Relaxed point defects in PaPt2In (P21/m)

Each is one defect in a periodic cell, named by the atoms that it adds and removes. Nearby atoms may have rearranged, and its site needn't be the most stable one. Unless it was free, the lattice is the bulk crystal's, which may come from another functional.

One interstitial He atom (HeIn12Pa12Pt24), relaxed in r2SCAN with the lattice free:
49
Lattice="-0.0001 8.5991 0.0001 8.9289 -12.8986 -6.5398 -17.9077 25.7973 0.0481" pbc="T T T"
In 7.53 -9.667 -6.062
In 7.531 -5.367 -6.054
In 1.552 -1.068 -6.051
In 1.232 3.232 -6.008
In -4.397 7.531 -6.047
In -4.393 11.831 -6.039
Pt -1.639 3.232 -5.177
Pt -1.626 7.532 -5.193
Pt -7.583 11.831 -5.16
Pt -7.598 16.131 -5.207
Pt 4.433 -5.367 -5.098
Pt 4.306 -1.068 -5.146
Pt 6.33 -7.533 -4.71
Pt 6.33 -3.201 -4.71
Pt 0.311 1.04 -4.652
Pt 0.311 5.424 -4.652
Pt -5.629 9.685 -4.729
Pt -5.629 13.977 -4.729
Pa 3.016 -3.231 -3.724
Pa 3.016 1.096 -3.724
Pa -2.935 5.39 -3.727
Pa -2.935 9.673 -3.727
Pa -8.905 13.976 -3.706
Pa -8.905 18.286 -3.706
Pa -6.017 16.131 -2.886
Pa -0.069 3.232 -2.775
Pa -0.045 7.531 -2.769
Pa -6.008 11.831 -2.793
Pa -11.989 24.73 -2.765
Pa -11.979 20.43 -2.74
Pt -3.286 7.531 -1.851
Pt -3.291 11.831 -1.854
Pt -9.288 16.131 -1.839
Pt -9.321 20.43 -1.78
Pt -15.258 24.73 -1.763
Pt -15.281 29.029 -1.766
Pt -7.338 13.942 -1.359
Pt -7.338 18.319 -1.359
Pt -1.369 5.384 -1.318
Pt -1.369 9.679 -1.318
Pt -13.315 22.581 -1.307
Pt -13.315 26.878 -1.307
He -5.731 16.131 -0.736
In -4.46 9.732 -0.46
In -4.46 13.93 -0.46
In -10.515 18.269 -0.453
In -10.515 22.592 -0.453
In -16.496 26.869 -0.441
In -16.496 31.19 -0.441
